Relaxed structures: Pm-3m FeRh(100) on Pm-3m KMnF3(100)

4 cells of FeRh(100) on 1 of KMnF3(100), with [001] along [011]; the film is strained by −1.6% and −1.6% in the plane and +1.8% along its normal. The learned potential PET-MAD placed the film on the substrate, for up to three pairs of terminations. DFT then relaxed up to 6 Å on each side of the interface, with the rest of the substrate held and the rest of the film rigid, and the same atoms of each slab alone.

The interface (30 F, 16 Fe, 10 K, 10 Mn and 16 Rh atoms), relaxed in r2SCAN+rVV10:
82
Lattice="5.8731 0 0 0 5.8731 0 0 0 44.8" pbc="T T F"
F 5.864 0.002 7.161
F 2.938 2.936 7.163
K 2.943 0.005 7.374
K 0 2.938 7.376
Mn 2.935 2.936 9.109
Mn 5.872 5.872 9.108
F 1.47 1.468 9.165
F 4.404 1.468 9.168
F 1.469 4.408 9.162
F 4.406 4.405 9.166
F 0.002 0 11.099
F 2.935 2.936 11.102
K 2.934 0.001 11.152
K 5.871 2.937 11.154
Mn 0 0 13.075
F 1.468 1.468 13.075
F 4.405 1.468 13.075
Mn 2.937 2.937 13.075
F 1.468 4.405 13.075
F 4.405 4.405 13.075
F 0 0 15.152
K 2.937 0 15.152
K 0 2.937 15.152
F 2.937 2.937 15.152
Mn 0 0 17.228
F 1.468 1.468 17.228
F 4.405 1.468 17.228
Mn 2.937 2.937 17.228
F 1.468 4.405 17.228
F 4.405 4.405 17.228
F 0 0 19.305
K 2.937 0 19.305
K 0 2.937 19.305
F 2.937 2.937 19.305
F 1.468 1.464 21.37
F 4.408 1.466 21.371
Mn 2.937 2.936 21.359
F 1.466 4.405 21.37
F 4.407 4.407 21.371
Mn 0.001 5.872 21.42
K 2.938 0 23.364
K 0.004 2.934 23.364
F 2.934 2.935 23.414
F 0.001 0 23.513
F 1.456 1.455 25.309
F 4.417 1.455 25.308
F 1.456 4.416 25.309
F 4.417 4.416 25.308
Mn 2.937 2.936 25.461
Mn 0 5.872 25.719
Fe 1.622 1.62 27.431
Fe 4.252 1.62 27.431
Fe 1.622 4.25 27.431
Fe 4.252 4.25 27.431
Rh 0 5.872 28.739
Rh 0.001 2.935 28.982
Rh 2.937 5.872 28.982
Rh 2.937 2.936 29.134
Fe 1.411 1.409 30.482
Fe 4.463 1.41 30.482
Fe 1.411 4.461 30.482
Fe 4.463 4.461 30.482
Rh 0.001 2.935 32.028
Rh 2.937 2.935 32.015
Rh 2.937 5.872 32.028
Rh 0 5.872 32.096
Fe 1.469 1.467 33.56
Fe 4.405 1.467 33.56
Fe 1.469 4.404 33.56
Fe 4.405 4.404 33.56
Rh 0.001 2.935 35.078
Rh 2.937 2.935 35.078
Rh 0.001 5.872 35.078
Rh 2.937 5.872 35.078
Fe 1.469 1.467 36.597
Fe 4.405 1.467 36.597
Fe 1.469 4.404 36.597
Fe 4.405 4.404 36.597
Rh 0.001 2.935 38.115
Rh 2.937 2.935 38.115
Rh 0.001 5.872 38.115
Rh 2.937 5.872 38.115

The strained slab of Pm-3m FeRh(100) alone (16 Fe and 16 Rh atoms), relaxed in r2SCAN+rVV10:
32
Lattice="5.8731 0 0 0 5.8731 0 0 0 24" pbc="T T F"
Fe 1.468 1.309 6.696
Fe 4.404 1.309 6.696
Fe 1.468 4.584 6.666
Fe 4.404 4.584 6.666
Rh 0 2.944 8.099
Rh 2.936 2.944 8.099
Rh 0 0.004 8.238
Rh 2.936 0.004 8.238
Fe 1.468 1.515 9.698
Fe 4.404 1.515 9.698
Fe 1.468 4.358 9.697
Fe 4.404 4.358 9.697
Rh 0 2.935 11.247
Rh 2.936 2.935 11.247
Rh 0 5.871 11.21
Rh 2.936 5.871 11.21
Fe 1.468 1.467 12.759
Fe 4.404 1.467 12.759
Fe 1.468 4.404 12.759
Fe 4.404 4.404 12.759
Rh 0 2.935 14.278
Rh 2.936 2.935 14.278
Rh 0 5.872 14.278
Rh 2.936 5.872 14.278
Fe 1.468 1.467 15.796
Fe 4.404 1.467 15.796
Fe 1.468 4.404 15.796
Fe 4.404 4.404 15.796
Rh 0 2.935 17.315
Rh 2.936 2.935 17.315
Rh 0 5.872 17.315
Rh 2.936 5.872 17.315

The interface (30 F, 16 Fe, 10 K, 10 Mn and 16 Rh atoms), relaxed in r2SCAN+rVV10:
82
Lattice="5.8731 0 0 0 5.8731 0 0 0 44.8" pbc="T T F"
F 5.864 0.002 7.042
F 2.938 2.936 7.044
K 2.943 0.005 7.255
K 0 2.938 7.257
F 1.47 1.468 9.046
F 4.404 1.468 9.049
Mn 2.935 2.936 8.989
F 1.469 4.408 9.043
F 4.406 4.405 9.046
Mn 5.872 5.872 8.989
F 0.002 0 10.98
K 2.934 0.001 11.033
F 2.935 2.936 10.982
K 5.871 2.937 11.034
Mn 0 0 12.956
F 1.468 1.468 12.956
F 4.405 1.468 12.956
Mn 2.937 2.937 12.956
F 1.468 4.405 12.956
F 4.405 4.405 12.956
F 0 0 15.032
K 2.937 0 15.032
K 0 2.937 15.032
F 2.937 2.937 15.032
Mn 0 0 17.109
F 1.468 1.468 17.109
F 4.405 1.468 17.109
Mn 2.937 2.937 17.109
F 1.468 4.405 17.109
F 4.405 4.405 17.109
F 0 0 19.185
K 2.937 0 19.185
K 0 2.937 19.185
F 2.937 2.937 19.185
F 1.469 1.468 21.243
F 4.405 1.467 21.244
F 1.469 4.404 21.241
F 4.406 4.404 21.242
Mn 0.001 -0.001 21.272
Mn 2.937 2.936 21.271
K 0.004 2.937 23.255
F 2.935 2.937 23.337
F 0.003 5.87 23.344
K 2.936 5.87 23.255
F 1.471 1.468 25.149
F 4.404 1.468 25.148
F 4.405 4.402 25.149
F 1.471 4.402 25.151
Mn 2.938 2.935 25.448
Mn 0.001 5.872 25.449
Rh 1.462 1.459 27.454
Rh 4.414 1.458 27.454
Rh 1.462 4.411 27.454
Rh 4.414 4.411 27.454
Fe 0.001 2.935 28.818
Fe 2.938 2.935 28.804
Fe 0.002 5.871 28.846
Fe 2.938 5.871 28.818
Rh 1.471 1.468 30.381
Rh 4.405 1.468 30.381
Rh 1.471 4.401 30.38
Rh 4.405 4.402 30.38
Fe 0.002 2.935 31.879
Fe 2.938 2.935 31.88
Fe 0.001 5.871 31.885
Fe 2.938 5.872 31.879
Rh 1.47 1.466 33.413
Rh 4.406 1.466 33.413
Rh 1.47 4.403 33.413
Rh 4.406 4.403 33.413
Fe 0.001 2.935 34.932
Fe 2.938 2.935 34.932
Fe 0.001 5.871 34.932
Fe 2.938 5.871 34.932
Rh 1.47 1.466 36.45
Rh 4.406 1.466 36.45
Rh 1.47 4.403 36.45
Rh 4.406 4.403 36.45
Fe 0.001 2.935 37.969
Fe 2.938 2.935 37.969
Fe 0.001 5.871 37.969
Fe 2.938 5.871 37.969

The strained slab of Pm-3m FeRh(100) alone (16 Fe and 16 Rh atoms), relaxed in r2SCAN+rVV10:
32
Lattice="5.8731 0 0 0 5.8731 0 0 0 24" pbc="T T F"
Rh 1.473 1.464 6.785
Rh 4.409 1.464 6.785
Rh 1.473 4.401 6.785
Rh 4.409 4.401 6.785
Fe 0.005 2.933 8.131
Fe 2.941 2.933 8.131
Fe 0.005 5.869 8.131
Fe 2.941 5.869 8.131
Rh 1.473 1.465 9.72
Rh 4.41 1.465 9.72
Rh 1.473 4.402 9.72
Rh 4.41 4.402 9.72
Fe 0.004 2.933 11.217
Fe 2.941 2.933 11.217
Fe 0.004 5.87 11.217
Fe 2.941 5.87 11.217
Rh 1.472 1.465 12.759
Rh 4.409 1.465 12.759
Rh 1.472 4.401 12.759
Rh 4.409 4.401 12.759
Fe 0.004 2.933 14.278
Fe 2.941 2.933 14.278
Fe 0.004 5.87 14.278
Fe 2.941 5.87 14.278
Rh 1.472 1.465 15.796
Rh 4.409 1.465 15.796
Rh 1.472 4.401 15.796
Rh 4.409 4.401 15.796
Fe 0.004 2.933 17.315
Fe 2.941 2.933 17.315
Fe 0.004 5.87 17.315
Fe 2.941 5.87 17.315
